Relaxed structures: amorphous Si92Sr8 oxide

A learned potential made each cell by melting and quenching, and set its density. DFT then relaxed only the atoms.

A cell of the glass (O52Si25Sr2), relaxed in r2SCAN:
79
Lattice="10.6109 0 0 0 10.6109 0 0 0 10.6109" pbc="T T T"
Si 10.339 6.539 0.017
O 3.098 7.051 0.05
O 6.31 0.347 0.155
O 2.271 9.635 0.242
Si 5.788 9.446 0.354
O 9.145 7.365 0.709
Si 5.863 1.787 0.756
Si 3.063 8.415 0.975
O 7.087 8.689 0.986
Sr 7.076 5.031 1.199
O 0.73 6.147 1.242
O 6.982 2.731 1.302
O 2.708 3.121 1.257
O 4.555 8.965 1.322
O 9.582 10.043 1.291
O 4.443 5.062 1.393
Si 8.633 8.702 1.457
O 4.735 1.241 1.829
Si 3.44 4.107 2.294
O 2.327 7.864 2.346
Si 1.51 6.47 2.645
O 2.511 5.213 3.019
Si 9.721 10.156 2.962
O 8.934 8.677 3.086
O 8.669 0.666 3.445
Si 4.535 1.546 3.38
O 4.131 3.179 3.445
O 0.632 10.223 3.547
O 6.552 5.183 3.596
O 3.319 0.591 3.885
O 0.606 6.511 3.975
O 5.987 1.369 4.106
O 8.089 3.061 4.143
Si 7.62 1.534 4.318
Si 1.833 0.247 4.522
Si 7.636 4.568 4.56
O 8.977 5.462 4.71
O 1.194 1.673 4.883
Si 10.5 5.646 5.187
O 0.572 4.204 5.456
Sr 4.402 4.773 5.506
O 2.151 9.763 5.718
O 7.877 1.029 5.825
Si 1.38 2.854 6.013
O 6.97 4.381 6.07
O 2.882 3.21 6.278
O 10.546 6.608 6.519
O 4.449 8.901 6.925
Si 2.826 9.077 7.047
O 0.575 2.112 7.249
Si 7.571 0.988 7.395
O 2.11 7.635 7.42
Si 7.506 3.935 7.539
O 4.627 5.856 7.505
O 9.117 4.064 7.665
O 6.615 10.325 7.67
O 6.946 2.439 7.83
Si 0.852 6.69 7.865
O 6.57 7.613 7.942
Si 5.72 9.008 7.954
O 8.964 0.888 8.188
O 0.891 5.085 8.306
O 2.694 10.084 8.288
Si 5.853 6.2 8.396
Si 10.415 1.505 8.528
O 6.976 5.023 8.588
Si 10.197 4.266 8.871
O 0.486 0.275 9.315
O 0.292 7.313 9.299
O 10.399 2.808 9.527
O 5.217 9.058 9.499
Si 2.049 0.078 9.622
O 2.61 1.596 9.803
O 3.238 4.459 9.778
O 5.435 6.215 10.014
O 9.61 5.176 10.11
O 4.932 2.611 10.291
Si 3.348 2.907 10.362
Si 3.986 5.702 10.525

A cell of the glass (O52Si25Sr2), relaxed in r2SCAN:
79
Lattice="10.6109 0 0 0 10.6109 0 0 0 10.6109" pbc="T T T"
O 1.457 5.273 0.122
O 5.885 5.136 0.196
O 9.302 8.222 0.231
O 8.548 0.69 0.304
Si 2.212 6.689 0.278
O 6.609 2.474 0.426
Si 5.184 6.608 0.359
Si 6.935 0.88 0.513
O 0.442 1.559 0.899
Si 9.727 0.815 1.424
O 2.341 7.211 1.803
Si 9.277 8.509 1.826
O 6.575 0.426 2.044
O 4.926 6.905 1.966
O 10.052 9.941 2.01
O 7.739 8.685 2.357
O 9.158 1.758 2.597
O 9.969 7.303 2.604
Si 3.562 7.012 2.839
Si 6.988 9.9 3.109
O 2.482 3.046 3.243
O 0.68 5.15 3.293
O 3.487 0.383 3.7
O 3.258 5.634 3.651
Si 2.061 4.531 3.801
Si 10.18 6.258 3.851
O 3.49 8.245 3.919
Si 8.511 1.491 4.028
O 5.702 9.525 3.989
O 8.819 5.4 4.08
Si 3.244 1.924 4.186
O 7.181 2.329 4.221
O 8.08 10.516 4.194
Si 4.153 9.663 4.399
O 4.645 2.609 4.561
O 6.3 4.714 4.705
Si 6.069 3.16 5.029
O 9.641 1.859 5.097
Si 7.642 5.541 5.214
O 0.056 7.056 5.151
O 1.939 4.409 5.444
O 2.329 1.818 5.517
O 7.292 7.022 5.551
O 3.993 9.767 6.012
Si 1.938 3.118 6.434
Sr 8.514 8.717 6.374
O 8.195 4.63 6.511
Sr 1.946 6.794 6.49
O 6.253 2.892 6.63
Si 9.91 1.725 6.667
O 10.286 0.128 6.863
O 0.527 2.681 7.061
Si 7.585 3.439 7.409
O 8.621 2.17 7.516
O 3.091 3.324 7.515
Si 3.65 10.053 7.586
O 2.04 9.641 7.68
O 1.324 5.244 8.039
O 3.89 0.955 8.062
Si 0.53 10.096 8.103
O 7.188 9.054 8.215
O 10.318 8.705 8.422
O 4.517 9.099 8.54
Si 3.579 2.396 8.734
O 7.231 3.917 8.903
O 0.496 0.663 9.178
Si 6.033 9.116 9.259
O 4.784 3.165 9.41
Si 0.551 4.957 9.38
O 9.956 6.117 9.435
O 0.068 3.399 9.634
Si 10.314 7.668 9.729
O 2.437 2.227 9.868
Si 0.848 2.027 10.024
Si 6.142 3.701 10.077
O 1.282 7.795 10.138
O 6.095 10.531 10.139
O 3.704 6.566 10.274
O 5.989 7.833 10.31

A cell of the glass (O52Si25Sr2), relaxed in r2SCAN:
79
Lattice="10.6109 0 0 0 10.6109 0 0 0 10.6109" pbc="T T T"
Si 7.755 1.529 0.091
O 5.385 8.744 0.208
Si 6.883 9.251 0.434
O 6.887 0.248 0.511
O 0.424 9.882 0.483
Si 4.288 7.648 0.626
O 5.07 6.228 0.851
Si 4.515 4.738 1.225
O 7.903 2.486 1.381
Si 9.594 5.846 1.435
O 2.972 4.966 1.586
O 0.386 5.168 1.778
O 7.373 8.672 1.864
O 3.56 8.053 2.004
O 8.434 4.946 2.099
O 9.533 7.326 2.07
Si 0.417 10.209 2.064
O 0.781 1.193 2.178
O 5.279 3.917 2.376
Si 8.325 3.418 2.611
Si 1.753 5.092 2.609
O 9.535 9.936 2.641
Si 8.703 8.542 2.781
O 1.37 9.166 2.813
Si 2.468 8.04 3.203
Si 0.654 2.347 3.317
O 9.729 2.944 3.325
O 1.656 3.614 3.3
O 1.908 6.513 3.38
O 7.329 3.468 3.882
Si 5.68 3.78 3.979
O 8.399 8.31 4.351
O 5.163 2.374 4.645
O 3.053 8.492 4.617
O 0.945 1.549 4.662
O 5.26 5.036 4.804
O 4.234 0.083 5.32
O 6.986 0.569 5.404
Si 5.415 1.11 5.614
Sr 9.249 4.16 5.784
O 7.975 6.168 5.826
Si 8.752 7.55 5.773
O 0.83 5.101 5.856
O 10.376 7.531 5.906
Si 3.269 9.49 5.913
O 9.659 0.63 6.105
Si 0.716 0.857 6.082
O 1.773 10.251 6.255
Sr 5.398 6.661 6.425
Si 8.113 0.88 6.533
Si 0.596 6.384 6.726
O 7.786 2.473 7.025
O 4.043 8.641 6.986
O 0.901 2.089 7.125
O 8.256 8.379 7.116
O 5.419 1.46 7.232
O 1.824 7.103 7.558
O 7.789 0.1 7.915
O 10.139 5.88 7.938
Si 6.414 2.484 8.003
O 5.5 3.837 8.041
Si 8.499 9.329 8.392
O 3.777 5.606 8.465
Si 1.318 2.536 8.619
O 2.841 3.111 8.631
O 10.056 9.737 8.701
Si 4.124 4.073 8.91
Si 2.571 6.641 8.916
O 0.229 3.633 9.152
Si 0.006 5.243 9.343
O 1.138 1.173 9.48
O 6.95 2.277 9.507
O 1.456 5.82 9.764
O 7.809 8.799 9.765
Si 10.532 0.176 9.864
O 3.237 7.64 9.988
O 9.245 1.092 10.251
O 9.496 5.684 10.43
O 4.54 3.889 10.453

A cell of the glass (O52Si25Sr2), relaxed in r2SCAN:
79
Lattice="10.6109 0 0 0 10.6109 0 0 0 10.6109" pbc="T T T"
O 5.861 7 0.021
Sr 5.948 1.377 0.136
Si 3.211 9.834 0.225
O 2.593 8.346 0.443
O 9.799 10.406 0.353
Si 8.713 3.402 0.497
O 8.338 1.854 0.926
O 7.416 4.201 1.039
Si 2.8 4.328 0.977
O 2.547 5.884 1.298
O 9.907 3.89 1.446
Si 9.324 0.7 1.593
Si 5.829 7.184 1.573
O 1.705 3.372 1.674
O 4.149 3.809 1.704
Si 2.866 7.419 1.744
O 3.241 10.489 1.768
O 6.936 8.291 2.1
O 4.394 7.686 2.196
O 10.538 1.49 2.289
O 6.034 5.822 2.443
Si 0.309 3.077 2.454
O 5.775 0.015 2.578
Si 6.893 4.496 2.555
O 8.403 10.465 2.607
Si 7.056 9.645 2.943
Si 4.2 0.183 3.049
O 1.981 7.903 3.001
O 6.062 3.187 3.075
Si 4.451 3.235 3.195
O 3.918 1.736 3.373
O 7.9 4.672 3.81
O 0.256 3.533 3.985
O 3.867 4.104 4.445
Si 1.576 8.212 4.529
O 7.104 9.315 4.53
O 4.062 10.032 4.474
O 1.122 9.767 4.703
O 0.434 7.123 4.85
O 6.751 6.715 5.021
O 10.577 1.479 5.312
Si 7.571 5.333 5.257
Si 0.477 3.107 5.639
O 2.821 8.093 5.61
Si 6.795 8.19 5.635
O 2.108 2.646 5.789
Si 0.394 0.059 5.867
Si 3.511 3.415 5.896
O 8.99 5.667 5.863
Si 3.928 9.246 5.893
Si 10.53 6.115 6.023
O 0.806 4.792 6.059
O 4.925 2.554 6.226
O 6.674 4.481 6.328
O 5.349 8.537 6.307
O 9.779 9.694 6.314
O 7.815 8.194 6.913
O 9.995 3.099 7.017
O 1.284 0.27 7.224
Si 6.13 3.189 7.157
O 3.691 10.144 7.248
O 3.397 4.319 7.278
O 10.363 7.185 7.278
Si 9.406 8.493 7.312
O 7.448 2.336 7.555
Si 2.588 0.399 8.141
Si 9.003 2.508 8.116
O 3.157 1.91 8.43
O 9.481 1.057 8.646
Si 3.676 3.443 8.624
O 5.347 3.362 8.644
O 9.381 8.996 8.836
Sr 6.063 8.574 8.983
O 8.882 3.455 9.498
Si 8.981 10.402 9.544
O 2.266 10.463 9.642
O 7.399 10.448 9.739
O 3.058 4.049 9.992
O 4.692 10.021 10.284

A cell of the glass (O53Si25Sr3), relaxed in r2SCAN:
81
Lattice="10.724 0 0 0 10.724 0 0 0 10.724" pbc="T T T"
O 3.014 3.388 0.094
Si 0.317 4.74 0.114
O 2.397 8.1 0.094
Si 2.28 9.718 0.098
O 7.278 5.237 0.326
O 7.943 7.777 0.294
O 0.764 10.258 0.324
O 9.755 5.664 0.526
O 5.636 9.157 0.776
O 9.265 1.071 1.055
O 3.295 10.353 1.202
O 5.04 4.482 1.339
Si 10.52 0.071 1.545
O 0.806 4.251 1.583
Si 6.484 5.058 1.727
Si 4.873 10.282 1.679
O 5.508 0.998 1.83
O 9.747 9.456 2.063
Sr 2.724 2.227 2.19
O 6.465 6.513 2.442
O 0.676 0.886 2.563
O 7.235 4.045 2.846
Si 0.561 4.64 3.175
O 4.951 9.65 3.176
O 9.675 4.84 3.425
Sr 7.172 1.195 3.53
O 1.202 6.108 3.48
O 2.865 8.085 3.624
Si 9.439 9.189 3.644
O 8.047 8.292 3.716
Si 6.892 7.168 3.876
O 1.188 3.455 3.998
Si 8.233 4.624 4.046
Si 1.45 7.505 4.23
O 0.091 8.42 4.175
Si 4.272 8.644 4.231
O 9.174 10.6 4.347
O 2.951 1.046 4.407
O 5.489 7.607 4.575
O 7.56 5.926 4.686
Sr 0.544 1.332 4.878
O 8.32 3.526 5.246
Si 3.79 0.424 5.572
O 5.342 1.062 5.637
O 3.958 9.519 5.555
O 1.826 7.371 5.803
O 7.787 1.447 6.434
Si 8.37 2.933 6.764
Si 6.362 0.818 6.888
O 7.743 7.477 6.921
O 6.586 9.957 6.943
O 3.131 0.718 7.033
Si 1.357 7.92 7.234
O 9.922 2.886 7.259
O 1.276 9.565 7.327
O 10.585 7.286 7.39
Si 7.239 8.784 7.792
O 7.439 3.569 7.923
Si 9.092 7.424 7.907
Si 2.035 0.117 8.044
O 1.036 1.384 8.286
O 5.892 1.512 8.261
O 2.372 7.34 8.341
O 8.777 8.966 8.413
Si 10.496 2.3 8.71
Si 6.457 2.846 9.048
O 8.754 6.283 8.998
O 6.299 8.487 9.073
O 9.359 1.253 9.179
O 2.734 10.321 9.387
O 5.307 3.843 9.481
O 10.719 3.478 9.808
Si 2.512 6.776 9.864
O 1.27 5.778 10.079
O 3.85 5.917 10.147
O 7.318 2.302 10.324
Si 8.359 1.057 10.437
O 7.594 10.379 10.372
Si 6.895 8.929 10.533
Si 4.213 4.361 10.604
Si 8.428 6.281 10.587

A cell of the glass (O52Si25Sr2), relaxed in r2SCAN:
79
Lattice="10.6109 0 0 0 10.6109 0 0 0 10.6109" pbc="T T T"
Si 9.512 3.472 0.01
Si 3.644 5.934 0.079
O 0.074 4.578 0.168
O 2.309 5.54 0.873
O 10.479 10.269 1.145
O 8.486 3.635 1.194
O 4.587 6.451 1.31
Si 4.14 9.545 1.311
O 4.92 0.353 1.424
Si 1.064 4.724 1.444
O 2.526 9.576 1.405
O 6.875 2.094 2.008
O 1.487 3.258 1.973
Si 1.129 9.936 2.188
Si 5.832 1.021 2.558
O 4.741 8.668 2.554
O 9.762 2.222 2.687
Si 8.193 2.877 2.709
O 0.35 5.502 2.674
O 1.42 0.773 2.846
Si 4.909 7.077 2.769
Sr 8.766 8.924 2.763
Si 0.732 2.213 2.978
O 6.505 6.764 3.135
O 0.435 8.849 3.082
O 7.769 4.345 3.415
O 6.802 10.534 3.383
O 4.793 1.622 3.653
O 9.03 6.595 3.922
Si 7.564 5.808 3.957
O 3.954 6.638 4.016
Si 0.002 6.069 4.159
O 7.979 2.075 4.272
O 1.053 2.636 4.493
O 1.299 6.932 4.642
Si 7.449 0.661 4.744
O 2.574 4.736 5.136
Si 2.753 6.355 5.095
Si 5.011 1.936 5.212
O 8.555 10.167 5.205
O 5.499 3.482 5.327
O 10.558 4.86 5.288
Si 1.241 3.863 5.482
O 6.93 5.761 5.497
O 6.188 0.925 5.767
O 3.627 1.785 5.995
O 9.429 7.811 6.243
Si 6.298 4.471 6.277
Si 9.361 9.368 6.429
O 3.104 6.865 6.594
O 0.175 10.128 6.655
O 1.501 3.186 6.935
O 7.611 3.812 6.972
Si 2.734 2.175 7.287
O 5.344 4.921 7.532
O 8.412 9.554 7.761
O 2.191 0.789 7.872
Sr 8.18 6.699 7.898
Si 1.194 10.139 7.917
Si 3.225 7.697 7.991
O 4.635 8.471 7.957
O 1.992 8.745 8.044
O 8.082 1.472 8.151
O 3.689 2.925 8.347
Si 7.675 3.003 8.378
Si 7.74 0.006 8.772
Si 4.89 3.904 8.768
O 6.184 10.319 8.965
O 6.221 3.038 9.078
O 8.768 3.86 9.207
Si 5.595 8.805 9.243
O 0.303 10.322 9.24
O 3.199 6.789 9.364
O 6.748 7.738 9.407
O 4.469 4.687 10.086
O 8.489 10.553 10.219
Si 10.049 0.388 10.398
O 10.176 1.994 10.406
O 4.566 8.934 10.505
